Relaxed structures from a DFT study of the aqueous equilibrium [Ru(H2O)6]³⁺ + CH4N2S ⇌ [Ru(CH4N2S)(H2O)5]³⁺ + H2O; ligand, in any protonation state: thiourea

They can include metastable forms and fragments. Learned potentials proposed many of the starting structures.

A dissolved species (1 C, 14 H, 2 N, 5 O, 1 Ru and 1 S atoms, charge +3, doublet), relaxed in B3LYP-D4 in a continuum of water:
24
pbc="F F F"
Ru 0.419 -0.597 0.566
N -1.626 1.618 -1.281
C -0.631 1.233 -2.056
N -0.373 1.841 -3.206
S 0.412 -0.135 -1.657
H -1.859 1.096 -0.434
H -2.211 2.411 -1.546
H 0.425 1.574 -3.777
H -0.965 2.601 -3.54
O 0.775 1.344 1.185
O 0.081 -2.616 0.245
O 2.465 -0.99 0.368
O -1.627 -0.266 0.879
O 0.613 -1.1 2.626
H 1.549 1.803 0.814
H 0.032 1.974 1.158
H -0.741 -2.872 -0.21
H 0.801 -3.141 -0.15
H 3.044 -0.222 0.523
H 2.78 -1.686 0.973
H -2.195 -1.044 0.728
H -1.842 0.057 1.774
H 0.804 -2.036 2.816
H -0.129 -0.846 3.203

A dissolved species (1 C, 14 H, 2 N, 5 O, 1 Ru and 1 S atoms, charge +3, doublet), relaxed in B3LYP-D4 in a continuum of water:
24
pbc="F F F"
Ru -0.815 0.191 0.392
N 2.262 -0.449 -2.907
C 1.796 -0.186 -1.694
N 2.518 -0.412 -0.614
S 0.177 0.517 -1.625
H 3.212 -0.794 -3.041
H 1.685 -0.317 -3.734
H 2.175 -0.138 0.309
H 3.451 -0.817 -0.689
O -0.42 -1.836 0.502
O -1.916 -0.104 2.189
O -1.367 2.183 0.54
O 0.898 0.535 1.55
O -2.6 -0.133 -0.652
H -2.754 -1.055 -0.926
H -2.559 0.593 2.409
H 0.489 -2.109 0.723
H -0.658 2.851 0.559
H 1.052 1.468 1.788
H -3.389 0.127 -0.141
H -1.394 -0.262 2.995
H -2.049 2.508 -0.075
H 0.916 0.034 2.386
H -0.709 -2.394 -0.242

A dissolved species (1 C, 14 H, 2 N, 5 O, 1 Ru and 1 S atoms, charge +3, doublet), relaxed in B3LYP-D4 in a continuum of water:
24
pbc="F F F"
Ru 0.245 0.89 0.076
N -0.18 -2.587 -0.392
C -1.166 -2.157 0.371
N -2.213 -2.922 0.648
S -1.174 -0.553 1.108
H 0.657 -2.017 -0.53
H -0.212 -3.52 -0.801
H -2.265 -3.884 0.313
H -2.991 -2.572 1.201
O 1.445 2.396 -0.829
O -1.2 2.366 0.42
O 1.128 1.445 1.865
O -0.458 0.54 -1.838
O 1.772 -0.499 -0.287
H 1.76 3.098 -0.234
H 2.221 2.087 -1.33
H -1.842 2.481 -0.304
H -0.816 3.248 0.577
H 1.601 0.759 2.369
H 0.588 1.946 2.503
H -0.197 -0.293 -2.269
H -1.411 0.655 -2
H 2.301 -0.305 -1.083
H 2.407 -0.601 0.445

A dissolved species (1 C, 14 H, 2 N, 5 O, 1 Ru and 1 S atoms, charge +3, doublet), relaxed in B3LYP-D4 in a continuum of water:
24
pbc="F F F"
Ru 0.072 -0.612 -0.636
N -0.265 2.143 1.552
C 0.671 1.337 2.019
N 1.109 1.431 3.266
S 1.452 0.117 1.011
H -0.543 2.101 0.571
H -0.694 2.844 2.155
H 1.795 0.776 3.633
H 0.768 2.162 3.891
O 0.641 -2.563 -0.163
O -0.571 1.295 -1.208
O -1.107 -1.429 -2.206
O -1.638 -0.775 0.528
O 1.687 -0.558 -1.954
H 0.802 -3.123 -0.945
H -2.104 0.044 0.771
H -0.015 1.736 -1.877
H -1.863 -0.893 -2.506
H 1.871 -1.403 -2.403
H -0.005 -3.045 0.384
H 1.622 0.115 -2.655
H -0.624 -1.699 -3.007
H -1.579 -1.316 1.335
H -1.482 1.314 -1.555

A dissolved species (1 C, 14 H, 2 N, 5 O, 1 Ru and 1 S atoms, charge +3, doublet), relaxed in B3LYP-D4 in a continuum of water:
24
pbc="F F F"
Ru 0.435 -0.764 -0.3
N -1.484 2.143 0.349
C -0.465 2.126 1.186
N -0.406 2.95 2.223
S 0.917 1.045 0.987
H -2.26 2.788 0.493
H -1.484 1.551 -0.484
H -1.13 3.652 2.377
H 0.363 2.907 2.888
O -1.262 -1.309 0.745
O 1.683 -1.861 0.978
O -0.801 0.238 -1.667
O 2.088 -0.46 -1.509
O 0.129 -2.559 -1.401
H 0.916 -2.921 -1.845
H 1.251 -2.196 1.785
H -1.176 -1.456 1.704
H -1.509 -0.319 -2.039
H 2.13 0.365 -2.025
H 2.969 -0.594 -1.114
H -0.581 -2.541 -2.067
H -0.334 0.63 -2.428
H -2.065 -0.774 0.613
H 2.077 -2.641 0.548

A dissolved species (1 C, 14 H, 2 N, 5 O, 1 Ru and 1 S atoms, charge +3, doublet), relaxed in B3LYP-D4 in a continuum of water:
24
pbc="F F F"
Ru 0.15 -0.01 -0.864
N 0.359 1.52 3.321
C 0.385 0.589 2.379
N -0.134 -0.608 2.572
S 1.209 1.004 0.871
H 0.717 2.456 3.146
H -0.023 1.322 4.246
H -0.054 -1.33 1.856
H -0.607 -0.836 3.447
O -1.741 0.222 -0.017
O -0.05 1.777 -1.896
O -0.739 -0.931 -2.56
O 2.01 -0.225 -1.798
O 0.234 -1.912 -0.016
H -0.65 -0.449 -3.4
H -0.595 2.475 -1.492
H 2.511 -1.022 -1.548
H -2.381 0.667 -0.602
H 1.042 -2.423 -0.205
H 1.955 -0.237 -2.771
H -1.681 -1.163 -2.471
H -0.518 -2.487 -0.253
H 0.767 2.205 -2.213
H -2.167 -0.605 0.269

A dissolved species (1 C, 14 H, 2 N, 5 O, 1 Ru and 1 S atoms, charge +3, doublet), relaxed in B3LYP-D4 in a continuum of water:
24
pbc="F F F"
Ru -0.32 -0.078 0.816
N 0.977 -0.262 -2.44
C 1.586 0.702 -1.777
N 2.236 1.673 -2.401
S 1.635 0.722 -0.011
H 0.96 -0.265 -3.46
H 0.526 -1.03 -1.941
H 2.326 1.678 -3.417
H 2.664 2.437 -1.883
O -0.59 1.595 2.012
O -2.12 -0.779 1.703
O -1.466 0.779 -0.702
O -0.249 -1.835 -0.303
O 0.766 -0.921 2.392
H -1.859 0.144 -1.327
H -0.73 2.447 1.562
H 0.266 -2.566 0.086
H -2.052 -1.128 2.609
H 0.287 -0.93 3.24
H -2.202 1.326 -0.376
H 0.061 1.754 2.719
H -1.123 -2.204 -0.533
H -2.642 -1.423 1.194
H 1.063 -1.836 2.241

A dissolved species (1 C, 14 H, 2 N, 5 O, 1 Ru and 1 S atoms, charge +3, doublet), relaxed in B3LYP-D4 in a continuum of water:
24
pbc="F F F"
Ru 0.61 -0.25 -0.595
N -2.009 0.356 1.702
C -0.963 1.068 2.077
N -1.065 2.01 3.005
S 0.652 0.813 1.414
H -1.902 -0.418 1.045
H -2.926 0.53 2.112
H -0.267 2.586 3.263
H -1.948 2.18 3.486
O -0.939 -1.58 -0.122
O 0.762 -1.179 -2.499
O 2.175 1.017 -1.169
O 2.048 -1.582 0.094
O -0.804 0.981 -1.466
H 2.917 -1.521 -0.343
H -0.646 1.941 -1.453
H 0.058 -1.808 -2.737
H -0.651 -2.406 0.308
H 2.828 0.587 -1.751
H -1.735 0.843 -1.214
H 1.787 -2.52 0.06
H -1.478 -1.845 -0.89
H 1.888 1.821 -1.638
H 1.607 -1.625 -2.687

A dissolved species with 12 outer waters (1 C, 38 H, 2 N, 17 O, 1 Ru and 1 S atoms, charge +3, doublet), relaxed in B3LYP-D4 in a continuum of water:
60
pbc="F F F"
Ru 0.224 -0.035 -1.091
N 2.492 -0.641 -5.038
C 2.242 -0.355 -3.762
N 3.205 -0.407 -2.858
S 0.596 0.09 -3.364
H 3.435 -0.862 -5.352
H 1.745 -0.656 -5.727
H 3.031 -0.082 -1.901
H 4.151 -0.671 -3.129
O 0.874 -1.985 -0.99
O -0.226 -0.201 0.935
O -0.519 1.891 -1.108
O 2.135 0.664 -0.5
O -1.711 -0.706 -1.544
H -1.847 -1.589 -1.107
H -1.097 0.011 1.37
H 1.754 -2.179 -0.538
H 0.092 2.545 -0.669
H 2.092 1.662 -0.429
H -2.368 -0.067 -1.156
H 0.529 -0.103 1.565
H -1.441 1.928 -0.738
H 2.323 0.365 0.431
H 0.166 -2.559 -0.61
O 1.475 3.401 2.622
H 0.811 2.782 2.963
H 2.303 3.13 3.049
O 3.275 -2.348 2.817
H 4.148 -2.366 3.243
H 2.731 -2.975 3.321
O 2.16 0.037 2.11
H 2.389 0.762 2.71
H 2.581 -0.781 2.47
O -3.003 1.318 -0.363
H -3.868 1.736 -0.588
H -3.054 0.993 0.564
O 3.207 -2.558 0.041
H 3.872 -1.929 -0.28
H 3.262 -2.511 1.023
O 1.53 3.206 -0.112
H 1.902 4.02 -0.53
H 1.544 3.337 0.868
O -2.613 0.098 2.055
H -2.812 -0.871 2.141
H -2.681 0.476 2.944
O -1.532 -3.058 -0.262
H -1.997 -2.966 0.609
H -1.859 -3.881 -0.656
O -5.473 -3.4 1.602
H -6.097 -3.151 2.303
H -5.569 -4.362 1.521
O 2.549 5.458 -1.284
H 1.955 5.825 -1.959
H 3.381 5.296 -1.756
O -5.361 2.493 -1.111
H -6.147 1.951 -0.937
H -5.54 3.331 -0.655
O -2.915 -2.598 2.047
H -3.848 -2.918 1.936
H -2.581 -3.035 2.845
